Relaxed structures: P21/m Zn3Mo2O9(10-2) on P43212 ZnP2(001)

1 cell of Zn3Mo2O9(10-2) on 4 of ZnP2(001), with [010] along [110]; the film is strained by +3.4% and +0.4% in the plane and −2.4% along its normal. The learned potential PET-MAD placed the film on the substrate, for up to three pairs of terminations. DFT then relaxed up to 6 Å on each side of the interface, with the rest of the substrate held and the rest of the film rigid, and the same atoms of each slab alone.

The interface (20 Mo, 90 O, 64 P and 62 Zn atoms), relaxed in r2SCAN+rVV10:
236
Lattice="5.0366 5.0366 0 -10.0732 10.0732 0 0 0 51.2" pbc="T T F"
P -1.407 6.048 6.577
P 3.63 6.048 6.577
P -6.443 11.085 6.577
P -1.406 11.085 6.577
Zn -3.005 4.403 6.985
Zn 2.032 4.403 6.985
Zn -8.041 9.44 6.985
Zn -3.005 9.44 6.985
P -2.405 7.429 7.927
P 2.632 7.429 7.927
P -7.441 12.465 7.927
P -2.405 12.465 7.927
P 0.034 0.035 7.972
P -5.003 5.072 7.972
P 0.034 5.072 7.972
P -5.003 10.109 7.972
P 0.971 1.59 9.17
P -4.066 6.626 9.17
P 0.971 6.626 9.17
P -4.066 11.663 9.17
Zn -0.698 3.268 9.317
Zn -5.735 8.305 9.317
Zn -0.698 8.305 9.317
Zn -5.735 13.341 9.317
Zn -3.293 5.718 11.169
Zn 1.743 5.718 11.169
Zn -8.33 10.755 11.169
Zn -3.293 10.755 11.169
P -1.606 4.037 11.323
P 3.431 4.037 11.323
P -6.642 9.074 11.323
P -1.606 9.074 11.323
P -0.042 4.94 12.517
P -5.078 9.977 12.517
P -0.042 9.977 12.517
P -5.078 15.014 12.517
P -2.477 7.459 12.552
P 2.56 7.459 12.552
P -7.513 12.495 12.552
P -2.477 12.495 12.552
P -0.913 1.519 13.746
P -5.949 6.556 13.746
P -0.913 6.556 13.746
P -5.949 11.592 13.746
Zn 0.775 3.2 13.9
Zn -4.262 8.236 13.9
Zn 0.775 8.236 13.9
Zn -4.262 13.273 13.9
Zn -1.837 5.811 15.761
Zn 3.2 5.811 15.761
Zn -6.873 10.848 15.761
Zn -1.837 10.848 15.761
P -3.518 4.124 15.915
P 1.519 4.124 15.915
P -8.554 9.161 15.915
P -3.518 9.161 15.915
P 2.422 2.56 17.109
P -0.096 4.995 17.144
P 4.94 4.995 17.144
P -2.615 7.597 17.109
P 2.422 7.597 17.109
P -5.133 10.032 17.144
P -0.096 10.032 17.144
P -2.615 12.633 17.109
P -0.977 3.415 18.326
P -0.99 8.454 18.327
P -6.059 8.489 18.364
P -6.056 13.514 18.378
Zn 0.692 1.73 18.523
Zn -4.362 6.809 18.46
Zn 0.693 6.754 18.513
Zn -4.376 11.833 18.464
Zn -1.696 4.313 20.332
Zn -1.746 9.41 20.294
P -3.311 6.049 20.374
Zn -6.882 9.435 20.36
Zn 3.258 4.288 20.476
P -3.457 11.086 20.466
P 1.558 5.974 20.558
P -8.596 11.099 20.65
P -4.894 5.096 21.49
P -5.029 10.183 21.648
P -2.607 2.632 21.699
P -2.495 7.649 21.68
P -7.665 7.679 21.735
P -0.014 5.113 21.794
P -0.011 0.025 21.889
P 2.359 2.596 21.97
Zn -5.768 6.841 22.706
P -4.137 8.505 22.733
Zn -5.642 12.093 22.856
Zn -0.873 1.895 23.042
Zn -0.546 7.11 22.987
P 1.071 8.806 22.95
P 0.857 3.604 23.18
P -3.961 13.657 23.174
O -5.547 6.27 24.6
O 0.53 6.414 24.68
Zn -3.685 7.95 24.895
O -1.518 2.042 25.019
O -1.826 8.768 25.017
O -3.182 11.238 25.548
Zn 0.027 3.42 25.564
Mo -1.627 10.407 25.632
O -3.039 6.373 25.79
Mo 1.874 6.648 25.761
O -5.091 8.816 25.901
O -5.385 13.985 25.934
Zn -9.527 10.516 26.395
Zn 3.008 3.212 26.46
O 2.074 5.088 26.533
Zn -4.137 12.646 26.489
O 1.245 2.248 26.584
O -0.981 4.609 26.717
O -7.831 9.314 26.701
O -5.927 11.457 26.723
O 1.399 7.866 26.941
Mo -6.116 9.711 26.995
Mo -2.173 5.837 27.215
O -1.008 10.254 27.291
O -1.417 7.244 27.998
Zn 0.039 8.756 27.991
O -3.383 11.993 28.223
O -0.103 0.65 28.401
O -3.373 5.229 28.366
O 2.968 3.499 28.546
Zn 1.286 2.225 28.634
O -5.611 9.242 28.6
Mo 3.552 4.996 29.311
O 2.281 6.195 29.398
O 0.189 3.379 29.745
O -7.596 11.178 29.792
Mo -2.808 11.459 29.784
O -0.04 8.679 29.949
O -6.095 6.717 30.002
O -3.106 9.719 30.017
Zn -4.799 8.398 30.14
Zn -4.282 5.37 30.363
Zn -1.757 7.881 30.364
Zn 1.28 7.372 30.582
O -2.462 4.016 30.721
O -0.413 6.05 30.705
O -3.48 7.093 30.779
Mo -0.716 4.318 30.934
O 4.076 4.591 30.933
O -3.744 12.384 30.955
O -5.872 9.518 31.369
Mo -7.133 10.737 31.433
Zn -4.872 13.518 32.051
O 1.992 6.626 32.245
O -8.546 10.11 32.321
O -6.5 12.141 32.32
O -0.197 3.827 32.536
O -4.768 5.378 32.463
O -1.772 8.381 32.468
Zn -3.402 7.006 32.735
Mo -1.143 9.788 33.352
O -2.401 11.014 33.41
Mo 2.513 6.133 33.846
O -4.534 8.142 33.824
O -2.279 5.861 33.851
O -4.796 13.435 34.007
O -0.778 1.4 34.06
O 2.211 4.401 34.075
Zn 0.518 3.081 34.198
Zn -9.038 10.127 34.421
Zn -6.514 12.638 34.422
Zn -3.476 12.128 34.641
O -7.218 8.772 34.78
O -5.169 10.806 34.763
O -8.236 11.849 34.837
O 1.573 7.067 35.013
Mo -5.473 9.074 34.992
O -0.68 9.347 34.991
O -0.555 4.201 35.427
Mo -1.816 5.42 35.49
Zn 0.446 8.201 36.109
O -2.764 11.382 36.303
O -3.228 4.793 36.38
O -1.183 6.824 36.378
O -9.524 10.134 36.521
O -6.528 13.137 36.526
O -4.953 8.583 36.594
Zn -8.158 11.762 36.793
Mo 4.174 4.471 37.41
O 2.917 5.697 37.468
O 0.784 2.825 37.882
O -7.035 10.617 37.908
Mo -2.243 10.889 37.904
O -5.534 6.156 38.118
O 0.521 8.118 38.065
O -2.545 9.158 38.133
Zn -4.238 7.837 38.256
Zn -3.721 4.809 38.479
Zn -1.196 7.321 38.48
Zn 1.841 6.811 38.699
O -1.901 3.455 38.838
O 0.148 5.489 38.821
O -2.919 6.532 38.895
O -5.436 14.103 39.049
Mo -0.155 3.757 39.05
O -3.183 11.823 39.071
O -5.3 8.917 39.472
Mo -6.545 10.15 39.517
Zn -4.33 12.97 40.15
O 2.507 6.12 40.415
O -7.954 9.497 40.379
O -5.903 11.573 40.366
O 0.373 3.24 40.63
O -4.216 4.815 40.578
O -1.196 7.809 40.591
Zn -2.831 6.437 40.888
Mo -0.574 9.217 41.468
O -1.827 10.46 41.591
Mo 3.135 5.505 41.939
O -4.006 7.61 41.898
O -0.157 0.745 42.086
O 2.859 3.762 42.1
O -1.773 5.365 42.114
O -4.326 12.966 42.137
Zn 1.125 2.483 42.322
Zn -8.388 9.603 42.437
Zn -5.995 11.977 42.438
Zn -2.987 11.631 42.51
O -6.726 8.151 42.922
O -4.561 10.336 42.903
O -7.658 11.258 42.892
Mo -4.94 8.546 43.075
O -0.083 8.744 43.077
O 2.309 6.344 43.252
O 0.019 3.593 43.458
Mo -1.213 4.82 43.702
Zn 1.084 7.566 44.075
O -2.588 4.007 44.514
O -0.403 6.205 44.501
O -4.423 8.053 44.6

The strained slab of P21/m Zn3Mo2O9(10-2) alone (20 Mo, 90 O and 30 Zn atoms), relaxed in r2SCAN+rVV10:
140
Lattice="5.0366 5.0366 0 -10.0732 10.0732 0 0 0 33.6" pbc="T T F"
O 1.47 7.139 6.61
O -5.439 6.159 6.678
O -2.585 9.008 6.68
Zn -4.076 7.648 7.095
Mo -1.773 10.382 7.497
O -2.999 11.605 7.762
O -5.285 8.859 7.965
O -2.933 6.495 8.147
Mo 1.957 6.654 8.152
O -1.295 1.993 8.328
O 1.584 4.87 8.333
O -5.4 14.007 8.306
Zn 0.009 3.567 8.73
Zn 0.35 0.558 8.771
Zn 3.017 3.214 8.778
Zn -4.11 12.721 8.895
O 1.342 2.228 9.074
O -7.863 9.415 9.134
O -1.206 9.817 9.074
O -5.845 11.436 9.133
O 1.013 7.598 9.314
Mo -6.117 9.69 9.28
O -1.177 4.751 9.594
Mo -2.426 5.994 9.742
Zn -0.159 8.765 10.333
O -3.816 5.361 10.641
O -1.797 7.389 10.635
O -3.35 11.954 10.573
O -0.07 0.651 10.828
O 2.921 3.626 10.844
O -5.5 9.076 10.808
Zn 1.348 2.216 11.063
Mo 3.557 5.048 11.7
O 2.314 6.283 11.734
O 0.185 3.367 12.13
O -7.622 11.165 12.168
Mo -2.832 11.444 12.161
O -0.066 8.666 12.324
O -6.121 6.704 12.377
O -3.132 9.706 12.392
Zn -4.825 8.385 12.515
Zn -4.308 5.357 12.738
Zn -1.783 7.869 12.739
Zn 1.254 7.359 12.958
O -2.488 4.003 13.097
O -0.439 6.037 13.08
O -3.506 7.08 13.154
Mo -0.742 4.305 13.309
O 4.05 4.578 13.309
O -3.77 12.371 13.33
O -5.898 9.505 13.744
Mo -7.159 10.724 13.808
Zn -4.898 13.505 14.426
O 1.966 6.613 14.621
O -8.572 10.097 14.697
O -6.526 12.128 14.695
O -4.794 5.365 14.838
O -1.798 8.368 14.843
O -0.223 3.814 14.912
Zn -3.428 6.993 15.11
Mo -1.169 9.775 15.727
O -2.427 11.001 15.785
O -2.305 5.848 16.226
Mo 2.487 6.12 16.221
O -4.56 8.13 16.199
O -0.804 1.387 16.436
O 2.185 4.389 16.45
O -4.822 13.422 16.382
Zn 0.492 3.068 16.573
Zn -9.064 10.114 16.796
Zn -6.539 12.625 16.797
Zn -3.502 12.115 17.016
O -5.195 10.794 17.138
O -7.244 8.759 17.155
O -8.262 11.836 17.212
O 1.547 7.054 17.388
Mo -5.499 9.061 17.367
O -0.706 9.334 17.367
O -0.581 4.188 17.802
Mo -1.842 5.407 17.866
Zn 0.42 8.188 18.484
O -2.79 11.369 18.679
O -3.255 4.78 18.755
O -1.209 6.811 18.753
O -9.55 10.122 18.896
O -6.554 13.124 18.901
O -4.979 8.57 18.97
Zn -8.184 11.749 19.168
Mo 4.148 4.458 19.785
O 2.89 5.684 19.843
O 0.758 2.812 20.257
O -7.061 10.604 20.284
Mo -2.269 10.876 20.279
O 0.495 8.105 20.44
O -5.56 6.143 20.494
O -2.571 9.145 20.508
Zn -4.264 7.824 20.631
Zn -3.747 4.796 20.854
Zn -1.222 7.308 20.855
Zn 1.815 6.798 21.074
O -1.927 3.442 21.213
O 0.122 5.476 21.196
O -2.945 6.519 21.27
Mo -0.181 3.744 21.425
O -3.209 11.81 21.446
O -5.462 14.09 21.425
O -5.326 8.905 21.847
Mo -6.571 10.137 21.892
Zn -4.356 12.957 22.525
O -5.929 11.56 22.741
O 2.481 6.107 22.79
O -7.98 9.484 22.754
O 0.347 3.227 23.006
O -4.242 4.802 22.953
O -1.222 7.796 22.966
Zn -2.857 6.424 23.263
Mo -0.6 9.204 23.843
O -1.853 10.447 23.966
Mo 3.109 5.492 24.314
O -4.032 7.597 24.273
O -0.183 0.732 24.461
O 2.833 3.75 24.475
O -1.799 5.353 24.489
O -4.352 12.953 24.512
Zn 1.099 2.47 24.697
Zn -8.414 9.59 24.813
Zn -6.021 11.964 24.813
Zn -3.013 11.618 24.885
O -6.752 8.138 25.297
O -4.587 10.323 25.278
O -7.684 11.245 25.268
Mo -4.966 8.534 25.45
O -0.109 8.732 25.452
O 2.283 6.331 25.627
O -0.007 3.58 25.833
Mo -1.239 4.808 26.077
Zn 1.058 7.553 26.45
O -2.614 3.994 26.89
O -0.429 6.192 26.877
O -4.449 8.04 26.976
